Relaxed surfaces of Mg5ZnO6 (C2/m)

Miller indices refer to the conventional cell with roughly a = 5.2 Å, b = 9.1 Å, c = 5.2 Å, beta = 109.6°. A slab's termination, or an adsorbate's site, needn't be the most stable one. Unless it was free, the lattice is the bulk crystal's, which may come from another functional.

A (131) slab (40 Mg, 48 O and 8 Zn atoms), relaxed in r2SCAN with the first 24 atoms held:
96
Lattice="6.6521 0 0 2.663 7.988 0 0 0 29.0953" pbc="T T F"
O 6.629 0.011 13.499
Mg 4.649 0.668 13.504
O 2.671 1.361 13.496
Mg 7.316 1.997 13.498
O 5.326 2.665 13.471
Mg 3.327 3.328 13.496
O 7.979 3.991 13.521
Mg 5.989 4.659 13.494
O 3.982 5.295 13.495
Mg 2.004 5.988 13.488
O 6.676 6.645 13.493
Zn 4.658 7.322 13.496
O 4.646 0.635 15.599
Mg 2.668 1.328 15.592
O 0.688 1.985 15.597
Zn 5.322 2.662 15.599
O 3.303 3.339 15.602
Mg 7.976 3.996 15.607
O 5.998 4.689 15.6
Mg 3.99 5.325 15.601
O 2 5.993 15.574
Mg 6.653 6.656 15.599
O 4.654 7.319 15.625
Mg 2.664 7.987 15.598
O 4.654 0.665 7.11
O 7.316 1.997 7.149
O 5.998 4.658 7.146
Mg 2.661 1.332 7.198
Mg 5.323 2.669 7.188
O 3.327 3.315 7.154
Mg 1.347 3.995 7.179
Zn 3.994 5.324 7.193
O 8.639 5.996 7.151
Mg 6.641 6.655 7.188
O 4.664 7.334 7.157
Mg 2.663 7.983 7.191
Zn 4.657 0.664 9.258
O 2.639 1.342 9.279
Mg 7.31 2 9.271
O 5.333 2.689 9.278
Mg 3.327 3.332 9.279
O 1.333 3.996 9.254
Mg 5.988 4.661 9.276
O 3.989 5.323 9.314
Mg 1.999 5.989 9.275
O 6.647 6.63 9.278
Mg 4.666 7.316 9.269
O 2.683 7.979 9.275
Mg 6.65 0.002 11.386
O 4.653 0.664 11.406
Mg 2.663 1.331 11.384
O 0.657 1.97 11.383
Mg 5.33 2.658 11.377
O 3.347 3.317 11.383
Zn 1.33 3.993 11.389
O 5.969 4.669 11.389
Mg 3.985 5.327 11.397
O 2.006 6.018 11.387
Mg 6.654 6.658 11.389
O 4.662 7.325 11.364
O 6.66 0.026 17.712
Mg 4.654 0.665 17.711
O 2.664 1.332 17.689
Mg 0.666 1.994 17.71
O 5.318 2.659 17.731
Mg 3.326 3.326 17.707
O 1.322 3.966 17.708
Mg 5.995 4.657 17.698
O 4.011 5.315 17.707
Zn 1.997 5.991 17.707
O 6.633 6.667 17.712
Mg 4.649 7.326 17.718
O 4.677 0.654 19.816
Zn 2.66 1.332 19.837
O 7.296 2.005 19.82
Mg 5.314 2.668 19.826
O 3.333 3.354 19.817
Mg 7.98 3.995 19.821
O 5.99 4.661 19.781
Mg 3.992 5.323 19.82
O 8.646 5.988 19.842
Mg 6.653 6.652 19.816
O 4.647 7.295 19.817
Mg 2.67 7.983 19.824
O 0 -0.001 21.946
Mg 4.656 0.664 21.898
Mg 7.317 2.001 21.904
O 5.315 2.65 21.939
Mg 3.339 3.329 21.907
O 1.341 3.988 21.945
Zn 5.986 4.66 21.902
O 3.981 5.326 21.95
Mg 8.633 5.989 21.916
O 6.653 6.669 21.941
Mg 4.657 7.315 21.907
O 2.663 1.331 21.985
